Relaxed crystal structures

HfNbSe4 (P3m1), relaxed in r2SCAN+rVV10:
{"group": "P3m1", "cell": {"a": 3.606, "c": 12.878}, "sites": [["Nb", "1a", 0, 0, 0], ["Se", "1b", "1/3", "2/3", 0.1268], ["Se", "1b", "1/3", "2/3", 0.8735], ["Hf", "1b", "1/3", "2/3", 0.501], ["Se", "1a", 0, 0, 0.3753], ["Se", "1c", "2/3", "1/3", 0.6269]]}

Na2NbSe3 (P-1), relaxed in r2SCAN+rVV10:
{"group": "P-1", "cell": {"a": 6.731, "b": 6.755, "c": 7.185, "alpha": 81.33, "beta": 71.29, "gamma": 60.76}, "sites": [["Na", "1a", 0, 0, 0], ["Na", "1f", 0.5, 0, 0.5], ["Na", "2i", 0.1329, 0.6977, 0.498], ["Nb", "2i", 0.349, 0.3549, 0.0019], ["Se", "2i", 0.0739, 0.3663, 0.7849], ["Se", "2i", 0.2955, 0.998, 0.2122], ["Se", "2i", 0.4398, 0.6395, 0.7612]]}

K2NbSe3 (P63/mcm), relaxed in r2SCAN+rVV10:
{"group": "P6_3/mcm", "cell": {"a": 7.118, "c": 14.828}, "sites": [["Nb", "4d", "1/3", "2/3", 0], ["K", "2b", 0, 0, 0], ["K", "6g", 0.6949, 0, 0.25], ["Se", "12k", 0.3869, 0, 0.0994]]}

Na2NbSe3 (P-31m), relaxed in r2SCAN+rVV10:
{"group": "P-31m", "cell": {"a": 6.702, "c": 6.974}, "sites": [["Nb", "2c", "1/3", "2/3", 0], ["Na", "1a", 0, 0, 0], ["Na", "1b", 0, 0, 0.5], ["Na", "2d", "1/3", "2/3", 0.5], ["Se", "6k", 0.3571, 0, 0.2186]]}

Na3Nb2Se6 (P-31m), relaxed in r2SCAN+rVV10:
{"group": "P-31m", "cell": {"a": 6.666, "c": 7.148}, "sites": [["Nb", "2c", "1/3", "2/3", 0], ["Na", "1a", 0, 0, 0], ["Na", "2d", "1/3", "2/3", 0.5], ["Se", "6k", 0.3664, 0, 0.2133]]}
